Relaxed structures: R-3m YOF(0001) on Fm-3m CaO(100)

7 cells of YOF(0001) on 8 of CaO(100), with [10-10] along [011]; the film is strained by +3.4% and +2.3% in the plane and −2.5% along its normal. The learned potential PET-MAD placed the film on the substrate, for up to three pairs of terminations. DFT then relaxed up to 6 Å on each side of the interface, with the rest of the substrate held and the rest of the film rigid, and the same atoms of each slab alone.

The interface (64 Ca, 42 F, 106 O and 42 Y atoms), relaxed in r2SCAN+rVV10:
254
Lattice="-6.7783 0 0 -3.3892 -13.5567 0 0 0 50.4" pbc="T T F"
Ca -8.472 -11.865 7.189
Ca -5.083 -11.865 7.189
O -6.779 -10.171 7.22
O -3.39 -10.171 7.22
Ca -8.472 -8.476 7.189
Ca -5.083 -8.476 7.189
O -6.779 -6.781 7.22
O -3.39 -6.781 7.22
Ca -5.083 -5.087 7.189
Ca -1.694 -5.087 7.189
O -6.779 -3.392 7.22
O -3.39 -3.392 7.22
Ca -5.083 -1.698 7.189
Ca -1.694 -1.698 7.189
O -3.39 -0.003 7.22
O -0.001 -0.003 7.22
O -8.474 -11.862 9.565
O -5.085 -11.862 9.565
Ca -6.778 -10.169 9.555
Ca -3.389 -10.169 9.555
O -8.474 -8.473 9.565
O -5.085 -8.473 9.565
Ca -6.778 -6.779 9.555
Ca -3.389 -6.779 9.555
O -5.085 -5.084 9.565
O -1.695 -5.084 9.565
Ca -6.778 -3.39 9.555
Ca -3.389 -3.39 9.555
O -5.085 -1.695 9.565
O -1.695 -1.695 9.565
Ca -6.778 -0.001 9.555
Ca -3.389 -0.001 9.555
Ca -8.473 -11.862 11.947
Ca -5.084 -11.862 11.947
O -6.778 -10.167 11.947
O -3.389 -10.167 11.947
Ca -8.473 -8.473 11.947
Ca -5.084 -8.473 11.947
O -6.778 -6.778 11.947
O -3.389 -6.778 11.947
Ca -5.084 -5.084 11.947
Ca -1.695 -5.084 11.947
O -6.778 -3.389 11.947
O -3.389 -3.389 11.947
Ca -5.084 -1.695 11.947
Ca -1.695 -1.695 11.947
O -3.389 0 11.947
O 0 0 11.947
O -8.473 -11.862 14.343
O -5.084 -11.862 14.343
Ca -6.778 -10.167 14.343
Ca -3.389 -10.167 14.343
O -8.473 -8.473 14.343
O -5.084 -8.473 14.343
Ca -6.778 -6.778 14.343
Ca -3.389 -6.778 14.343
O -5.084 -5.084 14.343
O -1.695 -5.084 14.343
Ca -6.778 -3.389 14.343
Ca -3.389 -3.389 14.343
O -5.084 -1.695 14.343
O -1.695 -1.695 14.343
Ca -3.389 0 14.343
Ca 0 0 14.343
Ca -8.473 -11.862 16.74
Ca -5.084 -11.862 16.74
O -6.778 -10.167 16.74
O -3.389 -10.167 16.74
Ca -8.473 -8.473 16.74
Ca -5.084 -8.473 16.74
O -6.778 -6.778 16.74
O -3.389 -6.778 16.74
Ca -5.084 -5.084 16.74
Ca -1.695 -5.084 16.74
O -6.778 -3.389 16.74
O -3.389 -3.389 16.74
Ca -5.084 -1.695 16.74
Ca -1.695 -1.695 16.74
O -3.389 0 16.74
O 0 0 16.74
O -8.473 -11.862 19.136
O -5.084 -11.862 19.136
Ca -6.778 -10.167 19.136
Ca -3.389 -10.167 19.136
O -8.473 -8.473 19.136
O -5.084 -8.473 19.136
Ca -6.778 -6.778 19.136
Ca -3.389 -6.778 19.136
O -5.084 -5.084 19.136
O -1.695 -5.084 19.136
Ca -6.778 -3.389 19.136
Ca -3.389 -3.389 19.136
O -5.084 -1.695 19.136
O -1.695 -1.695 19.136
Ca -3.389 0 19.136
Ca 0 0 19.136
Ca -8.469 -11.865 21.518
Ca -5.092 -11.855 21.523
O -6.764 -10.168 21.512
O -3.406 -10.182 21.543
Ca -8.474 -8.481 21.532
Ca -5.086 -8.464 21.536
O -6.781 -6.77 21.529
O -3.389 -6.785 21.526
Ca -5.084 -5.077 21.53
Ca -1.698 -5.093 21.536
O -6.8 -3.374 21.547
O -3.37 -3.387 21.509
Ca -5.079 -1.693 21.516
Ca -1.704 -1.7 21.519
O -3.36 -0.001 21.501
O -0.034 -0.003 21.551
O -8.451 -11.911 23.798
O -5.08 -5.011 23.848
O -5.058 -1.661 23.788
Ca -6.784 -13.555 23.872
Ca -3.387 -10.216 23.909
Ca -6.783 -10.144 23.88
O -8.473 -8.545 23.861
O -5.096 -8.417 23.912
Ca -3.391 -6.82 23.894
Ca -6.78 -6.733 23.898
O -1.709 -5.133 23.925
Ca -3.394 -3.409 23.878
Ca -6.775 -3.345 23.908
Ca -6.778 -0.005 23.888
O -5.108 -11.839 24.014
O -1.72 -1.712 24.055
F -3.098 -11.438 26.104
F -6.516 -9.704 26.148
F -3.123 -7.572 26.127
F -6.511 -5.899 26.12
F -6.471 -1.985 26.116
F -6.519 -13.511 26.16
F -3.129 -3.773 26.151
Y -5.308 -11.58 26.985
Y -1.913 -1.882 26.962
Y -8.684 -13.51 27.131
Y -8.71 -9.617 27.119
Y -5.328 -7.718 27.081
Y -1.937 -5.743 27.066
Y -5.315 -3.839 27.125
O -4.163 -13.503 27.515
O -7.606 -11.576 27.617
O -4.201 -9.61 27.586
O -7.607 -7.71 27.618
O -4.22 -5.752 27.621
O -7.582 -3.848 27.569
O -4.209 -1.885 27.617
O -5.323 -11.587 29.241
O -1.928 -1.875 29.233
O -8.728 -13.51 29.304
O -8.731 -9.635 29.31
O -5.342 -7.707 29.295
O -1.95 -5.749 29.287
O -5.341 -3.822 29.309
Y -4.21 -13.511 29.783
Y -7.574 -11.568 29.813
Y -4.213 -9.653 29.807
Y -7.596 -7.684 29.821
Y -4.204 -5.773 29.822
Y -7.602 -3.806 29.801
Y -4.178 -1.89 29.812
F -6.456 -13.511 30.802
F -3.088 -11.575 30.809
F -6.46 -9.652 30.807
F -3.081 -7.693 30.812
F -6.472 -5.763 30.812
F -3.069 -3.808 30.805
F -6.477 -1.885 30.81
F -4.219 -13.508 32.18
F -7.608 -11.571 32.18
F -4.219 -9.635 32.18
F -7.608 -7.698 32.18
F -4.219 -5.761 32.18
F -7.608 -3.825 32.18
F -4.219 -1.888 32.18
Y -6.478 -13.508 33.18
Y -3.089 -11.572 33.18
Y -6.478 -9.635 33.18
Y -3.089 -7.698 33.18
Y -6.478 -5.762 33.18
Y -3.089 -3.825 33.18
Y -6.478 -1.888 33.18
O -8.735 -13.509 33.699
O -5.346 -11.572 33.699
O -8.735 -9.635 33.699
O -5.346 -7.699 33.699
O -1.957 -5.762 33.699
O -5.346 -3.825 33.699
O -1.957 -1.889 33.699
O -6.48 -13.508 35.416
O -3.091 -11.571 35.416
O -6.48 -9.635 35.416
O -3.091 -7.698 35.416
O -6.48 -5.761 35.416
O -3.091 -3.825 35.416
O -6.48 -1.888 35.416
Y -8.735 -13.508 35.936
Y -5.346 -11.571 35.936
Y -8.735 -9.635 35.936
Y -5.346 -7.698 35.936
Y -1.957 -5.761 35.936
Y -5.346 -3.825 35.936
Y -1.957 -1.888 35.936
F -4.218 -13.508 36.937
F -7.607 -11.572 36.937
F -4.218 -9.635 36.937
F -7.607 -7.698 36.937
F -4.218 -5.762 36.937
F -7.607 -3.825 36.937
F -4.218 -1.888 36.937
F -8.738 -13.508 38.303
F -5.349 -11.571 38.303
F -8.738 -9.635 38.303
F -5.349 -7.698 38.303
F -1.96 -5.761 38.303
F -5.349 -3.825 38.303
F -1.96 -1.888 38.303
Y -4.232 -13.508 39.315
Y -7.621 -11.571 39.315
Y -4.232 -9.635 39.315
Y -7.621 -7.698 39.315
Y -4.232 -5.761 39.315
Y -7.621 -3.825 39.315
Y -4.232 -1.888 39.315
O -6.482 -13.509 39.843
O -3.093 -11.573 39.843
O -6.482 -9.636 39.843
O -3.093 -7.699 39.843
O -6.482 -5.763 39.843
O -3.093 -3.826 39.843
O -6.482 -1.889 39.843
O -4.231 -13.507 41.524
O -7.62 -11.571 41.524
O -4.231 -9.634 41.524
O -7.62 -7.697 41.524
O -4.231 -5.761 41.524
O -7.62 -3.824 41.524
O -4.231 -1.887 41.524
Y -6.487 -13.511 42.06
Y -3.098 -11.574 42.06
Y -6.487 -9.637 42.06
Y -3.098 -7.701 42.06
Y -6.487 -5.764 42.06
Y -3.098 -3.827 42.06
Y -6.487 -1.891 42.06
F -8.755 -13.503 43.061
F -5.366 -11.566 43.061
F -8.755 -9.629 43.061
F -5.366 -7.693 43.061
F -1.977 -5.756 43.061
F -5.366 -3.819 43.061
F -1.977 -1.883 43.061

The strained slab of R-3m YOF(0001) alone (42 F, 42 O and 42 Y atoms), relaxed in r2SCAN+rVV10:
126
Lattice="-6.7783 0 0 -3.3892 -13.5567 0 0 0 30.24" pbc="T T F"
F -6.474 -13.505 6.631
F -3.085 -11.568 6.631
F -6.474 -9.631 6.631
F -3.085 -7.695 6.631
F -6.474 -5.758 6.631
F -3.085 -3.821 6.631
F -6.474 -1.885 6.631
Y -8.748 -13.505 7.632
Y -5.359 -11.568 7.632
Y -8.748 -9.631 7.632
Y -5.359 -7.695 7.632
Y -1.97 -5.758 7.632
Y -5.359 -3.821 7.632
Y -1.97 -1.885 7.632
O -4.222 -13.505 8.162
O -7.611 -11.568 8.162
O -4.222 -9.631 8.162
O -7.611 -7.695 8.162
O -4.222 -5.758 8.162
O -7.611 -3.821 8.162
O -4.222 -1.885 8.162
O -8.752 -13.504 9.842
O -5.363 -11.568 9.842
O -8.752 -9.631 9.842
O -5.363 -7.694 9.842
O -1.974 -5.758 9.842
O -5.363 -3.821 9.842
O -1.974 -1.884 9.842
Y -4.229 -13.504 10.37
Y -7.618 -11.567 10.37
Y -4.229 -9.631 10.37
Y -7.618 -7.694 10.37
Y -4.229 -5.757 10.37
Y -7.618 -3.821 10.37
Y -4.229 -1.884 10.37
F -6.494 -13.504 11.373
F -3.105 -11.567 11.373
F -6.494 -9.63 11.373
F -3.105 -7.694 11.373
F -6.494 -5.757 11.373
F -3.105 -3.82 11.373
F -6.494 -1.884 11.373
F -4.246 -13.504 12.749
F -7.635 -11.567 12.749
F -4.246 -9.631 12.749
F -7.635 -7.694 12.749
F -4.246 -5.757 12.749
F -7.635 -3.821 12.749
F -4.246 -1.884 12.749
Y -6.505 -13.504 13.749
Y -3.116 -11.568 13.749
Y -6.505 -9.631 13.749
Y -3.116 -7.694 13.749
Y -6.505 -5.758 13.749
Y -3.116 -3.821 13.749
Y -6.505 -1.884 13.749
O -8.762 -13.505 14.269
O -5.373 -11.568 14.269
O -8.762 -9.631 14.269
O -5.373 -7.695 14.269
O -1.983 -5.758 14.269
O -5.373 -3.821 14.269
O -1.983 -1.885 14.269
O -6.507 -13.504 15.986
O -3.118 -11.567 15.986
O -6.507 -9.63 15.986
O -3.118 -7.694 15.986
O -6.507 -5.757 15.986
O -3.118 -3.82 15.986
O -6.507 -1.884 15.986
Y -8.762 -13.504 16.506
Y -5.373 -11.567 16.506
Y -8.762 -9.63 16.506
Y -5.373 -7.694 16.506
Y -1.984 -5.757 16.506
Y -5.373 -3.82 16.506
Y -1.984 -1.884 16.506
F -4.245 -13.504 17.506
F -7.634 -11.568 17.506
F -4.245 -9.631 17.506
F -7.634 -7.694 17.506
F -4.245 -5.758 17.506
F -7.634 -3.821 17.506
F -4.245 -1.884 17.506
F -8.765 -13.504 18.873
F -5.376 -11.567 18.873
F -8.765 -9.631 18.873
F -5.376 -7.694 18.873
F -1.986 -5.757 18.873
F -5.376 -3.821 18.873
F -1.986 -1.884 18.873
Y -4.259 -13.504 19.884
Y -7.648 -11.567 19.884
Y -4.259 -9.631 19.884
Y -7.648 -7.694 19.884
Y -4.259 -5.757 19.884
Y -7.648 -3.821 19.884
Y -4.259 -1.884 19.884
O -6.509 -13.505 20.413
O -3.12 -11.569 20.413
O -6.509 -9.632 20.413
O -3.12 -7.695 20.413
O -6.509 -5.759 20.413
O -3.12 -3.822 20.413
O -6.509 -1.885 20.413
O -4.258 -13.503 22.093
O -7.647 -11.567 22.093
O -4.258 -9.63 22.093
O -7.647 -7.693 22.093
O -4.258 -5.757 22.093
O -7.647 -3.82 22.093
O -4.258 -1.883 22.093
Y -6.514 -13.507 22.63
Y -3.124 -11.57 22.63
Y -6.513 -9.633 22.63
Y -3.124 -7.697 22.63
Y -6.513 -5.76 22.63
Y -3.124 -3.823 22.63
Y -6.513 -1.887 22.63
F -8.782 -13.499 23.63
F -5.393 -11.562 23.63
F -8.782 -9.625 23.63
F -5.393 -7.689 23.63
F -2.003 -5.752 23.63
F -5.393 -3.815 23.63
F -2.003 -1.879 23.63
